Relaxed structures from a DFT study of Sn on Ir's site at the 1/2⟨110⟩ 60° dislocation in Ir (Fm-3m)

They can include metastable forms and reference structures, such as a clean host or a free molecule. Learned potentials proposed many of the starting structures, and made any amorphous part.

The defect in the dipole's cell (Ir629Sn), relaxed in PBEsol with the first 417 atoms held:
630
Lattice="41.2196 0 -0.6772 1.2199 26.5685 0.7014 0 0 8.1259" pbc="T T T"
Ir 34.02 0.874 -0.262
Ir 29.19 1.041 -0.292
Ir 24.336 1.26 -0.314
Ir 38.848 0.854 -0.192
Ir 35.643 3.057 -0.193
Ir 30.854 3.17 -0.224
Ir 26.027 3.374 -0.24
Ir 32.51 5.323 -0.163
Ir 27.737 5.492 -0.171
Ir 22.82 5.698 -0.175
Ir 40.429 3.069 -0.131
Ir 37.247 5.254 -0.142
Ir 24.94 7.872 -0.109
Ir 20.484 8.04 -0.073
Ir 26.536 10.019 -0.053
Ir 16.011 7.983 0.024
Ir 21.998 10.23 -0.01
Ir 23.564 12.403 0.025
Ir 17.475 10.246 0.074
Ir 19.005 12.484 0.07
Ir 15.953 14.682 0.139
Ir 20.551 14.695 0.09
Ir 22.118 16.889 0.12
Ir 12.946 10.178 0.213
Ir 14.444 12.432 0.158
Ir 11.351 14.57 0.23
Ir 23.715 19.074 0.159
Ir 25.382 21.24 0.206
Ir 11.497 7.925 0.259
Ir 9.859 12.287 0.304
Ir 27.056 23.379 0.269
Ir 28.732 25.497 0.338
Ir 23.893 25.694 0.313
Ir 8.376 9.992 0.387
Ir 5.27 12.09 0.448
Ir 6.76 14.384 0.36
Ir 2.274 7.549 0.544
Ir 6.922 7.704 0.468
Ir 3.773 9.811 0.503
Ir 2.463 0.949 0.604
Ir 3.997 3.19 0.607
Ir 0.762 5.301 0.563
Ir 5.506 5.436 0.586
Ir 7.292 1.122 0.678
Ir 8.803 3.365 0.669
Ir 10.305 5.602 0.677
Ir 12.145 1.304 0.775
Ir 17.028 1.386 0.948
Ir 13.699 3.519 0.879
Ir 21.9 1.357 1.022
Ir 18.641 3.585 1.041
Ir 36.431 0.846 1.119
Ir 31.609 0.943 1.074
Ir 26.766 1.15 1.052
Ir 33.252 3.097 1.143
Ir 28.447 3.265 1.122
Ir 23.597 3.489 1.104
Ir 15.245 5.711 1.092
Ir 38.034 3.048 1.187
Ir 34.88 5.274 1.2
Ir 39.614 5.263 1.228
Ir 30.131 5.398 1.186
Ir 25.317 5.599 1.183
Ir 20.22 5.746 1.175
Ir 27.206 7.746 1.238
Ir 18.258 8.008 1.315
Ir 22.705 7.995 1.259
Ir 24.265 10.141 1.319
Ir 2.131 25.277 1.271
Ir 19.733 10.259 1.379
Ir 21.284 12.469 1.398
Ir 22.851 14.649 1.43
Ir 5.482 23.209 1.39
Ir 6.988 25.452 1.382
Ir 13.752 7.978 1.495
Ir 15.216 10.219 1.49
Ir 16.726 12.467 1.462
Ir 13.652 14.636 1.533
Ir 18.251 14.704 1.465
Ir 24.428 16.827 1.468
Ir 15.171 16.891 1.512
Ir 19.802 16.921 1.481
Ir 12.038 19.034 1.535
Ir 16.707 19.131 1.51
Ir 21.382 19.122 1.511
Ir 8.789 21.141 1.481
Ir 13.537 21.285 1.504
Ir 18.272 21.353 1.531
Ir 10.291 23.387 1.456
Ir 15.081 23.522 1.514
Ir 11.82 25.629 1.454
Ir 12.154 12.372 1.579
Ir 9.054 14.484 1.645
Ir 10.546 16.768 1.584
Ir 7.398 18.868 1.626
Ir 23.007 21.306 1.554
Ir 24.653 23.467 1.613
Ir 19.867 23.557 1.579
Ir 16.652 25.742 1.564
Ir 21.483 25.749 1.647
Ir 9.222 7.81 1.74
Ir 10.664 10.097 1.656
Ir 7.565 12.187 1.735
Ir 5.95 16.577 1.71
Ir 26.309 25.604 1.682
Ir 6.079 9.893 1.807
Ir 0.049 0.886 1.904
Ir 1.602 3.119 1.934
Ir 3.131 5.362 1.928
Ir 4.603 7.618 1.871
Ir 4.875 1.031 1.997
Ir 6.399 3.274 1.99
Ir 7.892 5.521 1.958
Ir 9.719 1.218 2.072
Ir 11.224 3.461 2.081
Ir 14.583 1.353 2.225
Ir 19.468 1.397 2.347
Ir 16.165 3.555 2.34
Ir 12.782 5.647 2.277
Ir 34.02 0.874 2.447
Ir 29.19 1.041 2.416
Ir 24.336 1.26 2.395
Ir 21.138 3.581 2.435
Ir 38.848 0.854 2.517
Ir 35.643 3.057 2.515
Ir 30.854 3.17 2.485
Ir 26.027 3.374 2.469
Ir 32.51 5.323 2.546
Ir 27.737 5.492 2.538
Ir 17.706 5.741 2.507
Ir 22.82 5.698 2.534
Ir 40.429 3.069 2.577
Ir 37.247 5.254 2.567
Ir 24.94 7.872 2.6
Ir 20.484 8.04 2.636
Ir 16.011 7.983 2.732
Ir 26.536 10.019 2.656
Ir 21.998 10.23 2.698
Ir 23.564 12.403 2.733
Ir 4.559 25.355 2.693
Ir 17.475 10.246 2.783
Ir 19.005 12.484 2.778
Ir 15.953 14.682 2.848
Ir 20.551 14.695 2.799
Ir 17.486 16.921 2.847
Ir 22.118 16.889 2.828
Ir 6.395 21.055 2.807
Ir 11.166 21.22 2.848
Ir 7.888 23.301 2.78
Ir 12.688 23.464 2.837
Ir 9.407 25.544 2.772
Ir 12.946 10.178 2.922
Ir 14.444 12.432 2.867
Ir 11.351 14.57 2.938
Ir 12.857 16.839 2.896
Ir 9.711 18.96 2.923
Ir 14.371 19.093 2.871
Ir 19.045 19.142 2.863
Ir 23.715 19.074 2.867
Ir 25.382 21.24 2.915
Ir 15.905 21.333 2.87
Ir 20.639 21.343 2.898
Ir 17.475 23.554 2.904
Ir 14.233 25.7 2.857
Ir 11.497 7.925 2.968
Ir 9.859 12.287 3.013
Ir 8.244 16.68 2.993
Ir 27.056 23.379 2.977
Ir 22.258 23.529 2.953
Ir 28.732 25.497 3.046
Ir 23.893 25.694 3.022
Ir 19.07 25.762 2.969
Ir 8.376 9.992 3.096
Ir 6.76 14.384 3.069
Ir 6.922 7.704 3.177
Ir 3.773 9.811 3.212
Ir 5.27 12.09 3.156
Ir 2.463 0.949 3.312
Ir 3.997 3.19 3.316
Ir 0.762 5.301 3.272
Ir 5.506 5.436 3.295
Ir 2.274 7.549 3.253
Ir 7.292 1.122 3.386
Ir 8.803 3.365 3.377
Ir 10.305 5.602 3.386
Ir 12.145 1.304 3.484
Ir 13.699 3.519 3.587
Ir 17.028 1.386 3.657
Ir 21.9 1.357 3.731
Ir 18.641 3.585 3.749
Ir 36.431 0.846 3.828
Ir 31.609 0.943 3.783
Ir 26.766 1.15 3.761
Ir 28.447 3.265 3.831
Ir 23.597 3.489 3.813
Ir 15.245 5.711 3.801
Ir 38.034 3.048 3.895
Ir 33.252 3.097 3.852
Ir 34.88 5.274 3.908
Ir 39.614 5.263 3.937
Ir 30.131 5.398 3.894
Ir 25.317 5.599 3.892
Ir 20.22 5.746 3.883
Ir 27.206 7.746 3.947
Ir 18.258 8.008 4.023
Ir 22.705 7.995 3.968
Ir 24.265 10.141 4.028
Ir 2.131 25.277 3.98
Ir 19.733 10.259 4.088
Ir 21.284 12.469 4.106
Ir 22.851 14.649 4.139
Ir 5.482 23.209 4.098
Ir 6.988 25.452 4.091
Ir 13.752 7.978 4.203
Ir 15.216 10.219 4.199
Ir 16.726 12.467 4.17
Ir 13.652 14.636 4.241
Ir 18.251 14.704 4.174
Ir 24.428 16.827 4.177
Ir 15.171 16.891 4.221
Ir 19.802 16.921 4.19
Ir 12.038 19.034 4.244
Ir 16.707 19.132 4.218
Ir 21.382 19.122 4.219
Ir 8.789 21.141 4.19
Ir 13.537 21.285 4.213
Ir 18.272 21.353 4.239
Ir 10.291 23.387 4.164
Ir 15.081 23.522 4.222
Ir 11.82 25.629 4.163
Ir 12.154 12.372 4.288
Ir 10.546 16.768 4.292
Ir 7.398 18.868 4.335
Ir 23.007 21.306 4.263
Ir 24.653 23.467 4.322
Ir 19.867 23.557 4.287
Ir 16.652 25.742 4.273
Ir 9.222 7.81 4.449
Ir 10.664 10.097 4.365
Ir 7.565 12.187 4.444
Ir 9.054 14.484 4.353
Ir 5.95 16.577 4.419
Ir 26.309 25.604 4.39
Ir 21.483 25.749 4.355
Ir 6.079 9.893 4.516
Ir 0.049 0.886 4.613
Ir 1.602 3.119 4.642
Ir 3.131 5.362 4.637
Ir 4.603 7.618 4.579
Ir 4.875 1.031 4.705
Ir 6.399 3.274 4.699
Ir 7.892 5.521 4.667
Ir 9.719 1.218 4.78
Ir 11.224 3.461 4.79
Ir 14.583 1.353 4.933
Ir 16.165 3.555 5.048
Ir 12.782 5.647 4.985
Ir 29.19 1.041 5.125
Ir 24.336 1.26 5.103
Ir 19.468 1.397 5.056
Ir 21.138 3.581 5.144
Ir 34.02 0.874 5.156
Ir 38.848 0.854 5.226
Ir 35.643 3.057 5.224
Ir 30.854 3.17 5.194
Ir 26.027 3.374 5.178
Ir 27.737 5.492 5.246
Ir 17.706 5.741 5.216
Ir 22.82 5.698 5.243
Ir 40.429 3.069 5.286
Ir 32.51 5.323 5.254
Ir 37.247 5.254 5.275
Ir 24.94 7.872 5.308
Ir 20.484 8.04 5.344
Ir 16.011 7.983 5.441
Ir 26.536 10.019 5.365
Ir 21.998 10.23 5.407
Ir 23.564 12.403 5.442
Ir 4.559 25.355 5.402
Ir 17.475 10.246 5.492
Ir 19.005 12.484 5.487
Ir 20.551 14.695 5.508
Ir 22.118 16.889 5.537
Ir 6.395 21.055 5.516
Ir 7.888 23.301 5.489
Ir 12.688 23.464 5.546
Ir 9.407 25.544 5.481
Ir 12.946 10.178 5.63
Ir 14.444 12.432 5.576
Ir 11.351 14.57 5.647
Ir 15.953 14.682 5.556
Ir 12.857 16.839 5.605
Ir 17.486 16.921 5.556
Ir 9.711 18.96 5.631
Ir 14.371 19.093 5.58
Ir 19.045 19.142 5.572
Ir 23.715 19.074 5.576
Ir 11.166 21.22 5.557
Ir 25.382 21.24 5.623
Ir 15.905 21.333 5.579
Ir 20.639 21.343 5.607
Ir 17.475 23.554 5.613
Ir 14.233 25.7 5.565
Ir 11.497 7.925 5.676
Ir 9.859 12.287 5.722
Ir 8.244 16.68 5.702
Ir 27.056 23.379 5.686
Ir 22.258 23.529 5.662
Ir 23.893 25.694 5.73
Ir 19.07 25.762 5.678
Ir 8.376 9.992 5.804
Ir 6.76 14.384 5.778
Ir 28.732 25.497 5.755
Ir 6.922 7.704 5.885
Ir 3.773 9.811 5.921
Ir 5.27 12.09 5.865
Ir 2.463 0.949 6.021
Ir 3.997 3.19 6.024
Ir 0.762 5.301 5.981
Ir 5.506 5.436 6.003
Ir 2.274 7.549 5.961
Ir 7.292 1.122 6.095
Ir 8.803 3.365 6.086
Ir 10.305 5.602 6.094
Ir 12.145 1.304 6.192
Ir 13.699 3.519 6.296
Ir 17.028 1.386 6.366
Ir 21.9 1.357 6.439
Ir 36.431 0.846 6.537
Ir 31.609 0.943 6.492
Ir 26.766 1.15 6.47
Ir 28.447 3.265 6.539
Ir 23.597 3.489 6.521
Ir 18.641 3.585 6.458
Ir 15.245 5.711 6.509
Ir 38.034 3.048 6.604
Ir 33.252 3.097 6.561
Ir 34.88 5.274 6.617
Ir 39.614 5.263 6.645
Ir 30.131 5.398 6.603
Ir 25.317 5.599 6.6
Ir 20.22 5.746 6.592
Ir 27.206 7.746 6.655
Ir 18.258 8.008 6.732
Ir 22.705 7.995 6.677
Ir 24.265 10.141 6.737
Ir 2.131 25.277 6.689
Ir 19.733 10.259 6.796
Ir 21.284 12.469 6.815
Ir 22.851 14.649 6.848
Ir 5.482 23.209 6.807
Ir 6.988 25.452 6.799
Ir 13.752 7.978 6.912
Ir 15.216 10.219 6.908
Ir 16.726 12.467 6.879
Ir 18.251 14.704 6.882
Ir 24.428 16.827 6.886
Ir 15.171 16.891 6.929
Ir 19.802 16.921 6.899
Ir 16.707 19.132 6.927
Ir 21.382 19.122 6.928
Ir 8.789 21.141 6.899
Ir 13.537 21.285 6.922
Ir 18.272 21.353 6.948
Ir 10.291 23.387 6.873
Ir 15.081 23.522 6.931
Ir 11.82 25.629 6.871
Ir 12.154 12.372 6.997
Ir 13.652 14.636 6.95
Ir 10.546 16.768 7.001
Ir 7.398 18.868 7.043
Ir 12.038 19.034 6.952
Ir 23.007 21.306 6.971
Ir 24.653 23.467 7.03
Ir 19.867 23.557 6.996
Ir 16.652 25.742 6.982
Ir 10.664 10.097 7.074
Ir 9.054 14.484 7.062
Ir 5.95 16.577 7.128
Ir 26.309 25.604 7.099
Ir 21.483 25.749 7.064
Ir 9.222 7.81 7.158
Ir 6.079 9.893 7.224
Ir 7.565 12.187 7.153
Ir 0.049 0.886 7.322
Ir 3.131 5.362 7.346
Ir 4.603 7.618 7.288
Ir 4.875 1.031 7.414
Ir 1.602 3.119 7.351
Ir 6.399 3.274 7.407
Ir 7.892 5.521 7.376
Ir 9.719 1.218 7.489
Ir 11.224 3.461 7.498
Ir 14.583 1.353 7.642
Ir 12.782 5.647 7.694
Ir 19.468 1.397 7.765
Ir 16.165 3.555 7.757
Ir 21.138 3.581 7.852
Ir 17.706 5.741 7.925
Ir 4.559 25.355 8.11
Ir 6.395 21.055 8.225
Ir 7.888 23.301 8.198
Ir 9.407 25.544 8.19
Ir 12.857 16.839 8.313
Ir 17.486 16.921 8.265
Ir 9.711 18.96 8.34
Ir 14.371 19.093 8.289
Ir 19.045 19.142 8.28
Ir 11.166 21.22 8.266
Ir 15.905 21.333 8.287
Ir 20.639 21.343 8.316
Ir 12.688 23.464 8.254
Ir 17.475 23.554 8.321
Ir 14.233 25.7 8.274
Ir 8.244 16.68 8.411
Ir 22.258 23.529 8.371
Ir 19.07 25.762 8.387
Ir 34.147 7.497 -0.119
Ir 38.823 7.466 -0.116
Ir 29.501 7.64 -0.12
Ir 35.733 9.69 -0.086
Ir 40.367 9.701 -0.112
Ir 31.114 9.81 -0.073
Ir 37.292 11.894 -0.067
Ir 38.818 14.138 -0.057
Ir 40.343 16.38 -0.077
Ir 41.806 18.629 -0.054
Ir 32.684 11.962 -0.035
Ir 28.116 12.18 -0.007
Ir 34.25 14.115 -0.002
Ir 29.705 14.347 0.035
Sn 35.819 16.367 0.025
Ir 25.144 14.57 0.064
Ir 31.279 16.504 0.084
Ir 26.724 16.739 0.108
Ir 32.852 18.638 0.142
Ir 37.324 18.658 0.105
Ir 28.335 18.902 0.159
Ir 35.248 20.895 0.22
Ir 30.18 21.047 0.212
Ir 40.243 20.886 0.269
Ir 36.842 23.031 0.344
Ir 31.898 23.156 0.288
Ir 3.665 16.477 0.446
Ir 38.469 25.219 0.428
Ir 33.594 25.284 0.365
Ir 2.172 14.21 0.514
Ir 41.782 23.076 0.463
Ir 0.672 11.952 0.551
Ir 36.484 7.467 1.238
Ir 41.159 7.495 1.234
Ir 31.817 7.555 1.234
Ir 33.419 9.728 1.277
Ir 38.053 9.674 1.256
Ir 28.817 9.902 1.288
Ir 34.99 11.914 1.308
Ir 39.59 11.913 1.261
Ir 30.398 12.071 1.335
Ir 36.55 14.087 1.342
Ir 41.103 14.16 1.252
Ir 38.1 16.364 1.345
Ir 3.972 20.986 1.342
Ir 25.84 12.298 1.362
Ir 31.981 14.234 1.374
Ir 27.428 14.463 1.405
Ir 33.523 16.41 1.441
Ir 39.555 18.622 1.402
Ir 29.004 16.629 1.452
Ir 35.055 18.648 1.516
Ir 30.608 18.782 1.509
Ir 26.033 19 1.514
Ir 32.651 20.936 1.57
Ir 37.779 20.876 1.598
Ir 27.77 21.152 1.566
Ir 29.472 23.273 1.632
Ir 39.325 23.047 1.741
Ir 34.339 23.06 1.659
Ir 36.028 25.223 1.745
Ir 31.16 25.386 1.704
Ir 4.467 14.287 1.793
Ir 40.912 25.244 1.845
Ir 1.462 9.746 1.894
Ir 2.972 12.011 1.859
Ir 1.391 16.41 1.883
Ir 2.84 18.654 1.853
Ir 1.479 20.937 2.419
Ir 34.147 7.497 2.59
Ir 38.823 7.466 2.594
Ir 29.501 7.64 2.589
Ir 35.733 9.684 2.622
Ir 40.368 9.699 2.596
Ir 31.112 9.807 2.636
Ir 37.297 11.882 2.645
Ir 40.353 16.378 2.631
Ir 32.691 11.979 2.674
Ir 28.116 12.179 2.701
Ir 38.824 14.133 2.653
Ir 34.264 14.159 2.707
Ir 29.704 14.344 2.743
Ir 41.81 18.633 2.656
Ir 3.046 23.115 2.665
Ir 25.144 14.57 2.773
Ir 35.814 16.364 2.759
Ir 31.266 16.508 2.8
Ir 26.724 16.74 2.818
Ir 37.305 18.581 2.791
Ir 32.839 18.643 2.863
Ir 28.332 18.902 2.867
Ir 35.252 20.912 2.942
Ir 30.181 21.047 2.921
Ir 40.24 20.883 2.981
Ir 31.898 23.157 2.997
Ir 5.107 18.754 3.08
Ir 36.849 23.036 3.054
Ir 38.469 25.22 3.136
Ir 33.593 25.286 3.074
Ir 2.174 14.21 3.222
Ir 3.665 16.476 3.155
Ir 41.78 23.074 3.172
Ir 0.672 11.951 3.259
Ir 36.485 7.464 3.946
Ir 41.16 7.496 3.943
Ir 31.818 7.556 3.943
Ir 33.419 9.734 3.983
Ir 38.05 9.685 3.965
Ir 28.817 9.904 3.997
Ir 34.992 11.921 4.014
Ir 39.596 11.912 3.97
Ir 30.399 12.071 4.042
Ir 36.545 14.124 4.037
Ir 41.108 14.153 3.959
Ir 38.084 16.357 4.043
Ir 25.84 12.299 4.071
Ir 31.982 14.237 4.083
Ir 27.427 14.466 4.114
Ir 33.55 16.406 4.126
Ir 39.547 18.617 4.108
Ir 3.973 20.984 4.051
Ir 29.015 16.628 4.162
Ir 35.075 18.604 4.192
Ir 30.602 18.787 4.22
Ir 26.034 19.001 4.223
Ir 32.666 20.943 4.278
Ir 37.77 20.863 4.295
Ir 27.771 21.152 4.274
Ir 29.472 23.273 4.341
Ir 39.321 23.045 4.449
Ir 34.347 23.063 4.367
Ir 31.159 25.385 4.413
Ir 4.466 14.286 4.502
Ir 36.028 25.226 4.454
Ir 1.462 9.747 4.603
Ir 2.973 12.01 4.568
Ir 1.38 16.41 4.595
Ir 2.843 18.651 4.56
Ir 40.909 25.243 4.554
Ir 1.479 20.936 5.126
Ir 34.147 7.497 5.298
Ir 38.822 7.466 5.299
Ir 29.501 7.64 5.297
Ir 35.733 9.685 5.331
Ir 40.368 9.699 5.305
Ir 31.112 9.807 5.343
Ir 37.298 11.878 5.339
Ir 40.357 16.375 5.33
Ir 32.691 11.979 5.384
Ir 28.115 12.179 5.41
Ir 38.828 14.128 5.353
Ir 34.264 14.159 5.421
Ir 35.825 16.354 5.417
Ir 41.805 18.632 5.365
Ir 3.047 23.114 5.374
Ir 29.702 14.344 5.453
Ir 25.144 14.57 5.482
Ir 31.27 16.507 5.5
Ir 26.723 16.739 5.524
Ir 37.301 18.585 5.525
Ir 32.846 18.642 5.556
Ir 28.331 18.902 5.578
Ir 35.243 20.913 5.639
Ir 30.181 21.047 5.63
Ir 40.241 20.884 5.688
Ir 31.898 23.158 5.705
Ir 5.106 18.754 5.789
Ir 36.842 23.036 5.758
Ir 38.465 25.219 5.845
Ir 33.593 25.285 5.783
Ir 2.174 14.21 5.932
Ir 3.665 16.475 5.86
Ir 41.783 23.075 5.881
Ir 0.672 11.951 5.97
Ir 36.484 7.466 6.655
Ir 41.159 7.495 6.651
Ir 31.816 7.554 6.651
Ir 33.419 9.73 6.69
Ir 38.052 9.675 6.676
Ir 28.817 9.902 6.706
Ir 34.991 11.914 6.72
Ir 39.59 11.913 6.68
Ir 30.397 12.071 6.749
Ir 36.557 14.074 6.715
Ir 41.103 14.16 6.67
Ir 38.108 16.352 6.725
Ir 25.84 12.298 6.78
Ir 31.981 14.232 6.792
Ir 27.428 14.463 6.823
Ir 33.528 16.401 6.822
Ir 39.55 18.619 6.816
Ir 3.973 20.985 6.76
Ir 29.004 16.63 6.872
Ir 35.067 18.64 6.893
Ir 30.61 18.782 6.926
Ir 26.032 19.001 6.932
Ir 32.651 20.937 6.986
Ir 37.779 20.886 6.989
Ir 27.771 21.152 6.983
Ir 29.472 23.273 7.049
Ir 34.339 23.06 7.08
Ir 31.16 25.385 7.121
Ir 4.466 14.287 7.211
Ir 39.327 23.05 7.159
Ir 36.027 25.223 7.163
Ir 1.462 9.746 7.311
Ir 2.972 12.011 7.277
Ir 1.39 16.411 7.303
Ir 2.841 18.653 7.268
Ir 40.912 25.245 7.262
Ir 1.48 20.936 7.836
Ir 3.047 23.115 8.082
Ir 5.106 18.754 8.497
